Relaxed structures: Pnma PtSi(011) on P6/mmm BaAg5(10-10)

2 cells of PtSi(011) on 3 of BaAg5(10-10), with [100] along [1-210]; the film is strained by +3.8% and −1.9% in the plane and −1.0% along its normal. The learned potential PET-MAD placed the film on the substrate, for up to three pairs of terminations. DFT then relaxed up to 6 Å on each side of the interface, with the rest of the substrate held and the rest of the film rigid, and the same atoms of each slab alone.

The strained slab of Pnma PtSi(011) alone (32 Pt and 32 Si atoms), relaxed in r2SCAN+rVV10:
64
Lattice="0 5.8249 0 -13.6218 0 0 0 0 24" pbc="T T F"
Si -11.037 2.502 6.525
Si -4.226 2.502 6.525
Si -7.633 3.322 6.527
Si -0.823 3.322 6.527
Pt -13.072 1.485 7.452
Pt -6.261 1.485 7.452
Pt -9.667 4.338 7.455
Pt -2.856 4.338 7.455
Pt -9.033 1.518 7.675
Pt -2.222 1.517 7.675
Pt -12.439 4.306 7.674
Pt -5.628 4.306 7.674
Si -11.057 0.394 8.285
Si -4.246 0.394 8.285
Si -7.651 5.43 8.29
Si -0.84 5.43 8.29
Si -12.663 2.553 9.51
Si -5.852 2.553 9.51
Si -9.259 3.269 9.514
Si -2.449 3.269 9.514
Pt -7.849 1.48 10.367
Pt -1.038 1.48 10.367
Pt -11.26 4.34 10.374
Pt -4.449 4.34 10.374
Pt -10.699 1.393 10.562
Pt -3.888 1.393 10.562
Pt -7.297 4.426 10.571
Pt -0.487 4.426 10.571
Si -12.712 0.406 11.451
Si -5.901 0.406 11.451
Si -9.31 5.414 11.456
Si -2.499 5.414 11.456
Si -7.595 2.463 12.511
Si -0.784 2.463 12.511
Si -11.017 3.352 12.516
Si -4.206 3.352 12.516
Pt -9.63 1.512 13.38
Pt -2.82 1.512 13.38
Pt -13.041 4.308 13.393
Pt -6.231 4.308 13.393
Pt -12.456 1.435 13.641
Pt -5.645 1.435 13.641
Pt -9.06 4.38 13.646
Pt -2.249 4.38 13.646
Si -7.675 0.394 14.476
Si -0.864 0.394 14.476
Si -11.079 5.426 14.481
Si -4.269 5.426 14.481
Si -9.295 2.531 15.637
Si -2.484 2.531 15.637
Si -12.699 3.299 15.642
Si -5.888 3.299 15.642
Pt -11.314 1.403 16.317
Pt -4.503 1.403 16.317
Pt -7.911 4.431 16.313
Pt -1.1 4.431 16.313
Pt -7.288 1.457 16.581
Pt -0.477 1.457 16.581
Pt -10.697 4.374 16.589
Pt -3.886 4.374 16.589
Si -9.33 0.444 17.331
Si -2.519 0.444 17.331
Si -12.738 5.388 17.339
Si -5.927 5.388 17.339

The interface (45 Ag, 9 Ba, 32 Pt and 32 Si atoms), relaxed in r2SCAN+rVV10:
118
Lattice="0 5.8249 0 -13.6218 0 0 0 0 38.4" pbc="T T F"
Ba -13.618 2.912 6.513
Ba -9.078 2.912 6.513
Ba -4.537 2.912 6.513
Ag -11.356 5.824 6.672
Ag -6.815 5.824 6.672
Ag -2.275 5.824 6.672
Ag -9.085 0.003 8.333
Ag -4.545 0.003 8.333
Ag -0.004 0.003 8.333
Ag -11.354 1.476 9.104
Ag -6.813 1.476 9.104
Ag -2.273 1.476 9.104
Ag -11.353 4.35 9.108
Ag -6.813 4.35 9.108
Ag -2.272 4.35 9.108
Ag -9.084 2.913 9.915
Ag -4.543 2.913 9.915
Ag -0.002 2.913 9.915
Ba -9.081 0 11.623
Ba -4.541 0 11.623
Ba 0 0 11.623
Ag -11.351 2.913 11.623
Ag -6.811 2.913 11.623
Ag -2.27 2.913 11.623
Ag -9.081 2.913 13.304
Ag -4.541 2.913 13.304
Ag 0 2.913 13.304
Ag -11.351 1.456 14.145
Ag -6.811 1.456 14.145
Ag -2.27 1.456 14.145
Ag -11.351 4.369 14.145
Ag -6.811 4.369 14.145
Ag -2.27 4.369 14.145
Ag -9.081 0 14.986
Ag -4.541 0 14.986
Ag 0 0 14.986
Ba -4.584 2.925 16.642
Ag -6.816 0.029 16.665
Ba -9.086 2.882 16.676
Ba -13.603 2.951 16.656
Ag -11.343 5.82 16.65
Ag -2.268 5.813 16.666
Ag -9.07 0.011 18.44
Ag -13.593 0.042 18.47
Ag -4.55 5.808 18.47
Ag -2.316 1.633 18.96
Ag -6.881 4.284 19.022
Ag -11.327 1.471 19.095
Ag -11.345 4.286 19.105
Ag -2.195 4.429 19.217
Ag -6.747 1.48 19.269
Ag -13.592 2.822 19.934
Ag -4.521 3.123 19.899
Ag -9.102 2.857 20.012
Si -9.227 0.418 21.035
Si -12.649 5.429 21.069
Si -5.741 5.375 21.071
Si -2.406 0.409 21.157
Pt -4.467 1.401 22.046
Pt -11.264 1.46 22.034
Pt -7.82 4.417 21.978
Pt -1.036 4.388 22.046
Pt -10.63 4.433 22.184
Pt -7.266 1.418 22.25
Pt -0.43 1.401 22.303
Pt -3.82 4.408 22.335
Si -9.268 2.53 22.986
Si -2.457 2.498 22.97
Si -12.644 3.336 22.967
Si -5.875 3.304 22.958
Si -10.921 0.365 24.107
Si -0.694 5.447 24.145
Si -7.521 5.463 24.097
Si -4.112 0.366 24.156
Pt -9.524 4.389 24.942
Pt -12.929 1.442 24.982
Pt -6.132 1.429 24.966
Pt -2.704 4.379 24.986
Pt -8.973 1.493 25.242
Pt -2.16 1.493 25.223
Pt -12.361 4.334 25.227
Pt -5.56 4.32 25.208
Si -10.989 2.509 26.081
Si -4.18 2.504 26.08
Si -7.584 3.321 26.068
Si -0.761 3.31 26.081
Si -12.699 0.443 27.135
Si -5.888 0.443 27.135
Si -9.278 5.378 27.131
Si -2.467 5.378 27.131
Pt -7.913 1.398 28.012
Pt -1.102 1.398 28.012
Pt -11.313 4.428 28
Pt -4.502 4.428 28
Pt -10.742 1.471 28.265
Pt -3.931 1.471 28.265
Pt -7.327 4.351 28.26
Pt -0.516 4.351 28.26
Si -12.762 2.517 29.101
Si -5.951 2.517 29.101
Si -9.357 3.309 29.095
Si -2.546 3.309 29.095
Si -7.57 0.39 30.261
Si -0.759 0.39 30.261
Si -10.977 5.447 30.256
Si -4.166 5.447 30.256
Pt -9.593 1.522 30.933
Pt -2.782 1.522 30.933
Pt -12.997 4.319 30.937
Pt -6.186 4.319 30.937
Pt -12.379 1.464 31.208
Pt -5.569 1.464 31.208
Pt -8.97 4.372 31.2
Pt -2.159 4.372 31.2
Si -7.609 2.478 31.958
Si -0.798 2.478 31.958
Si -11.013 3.359 31.951
Si -4.202 3.359 31.951
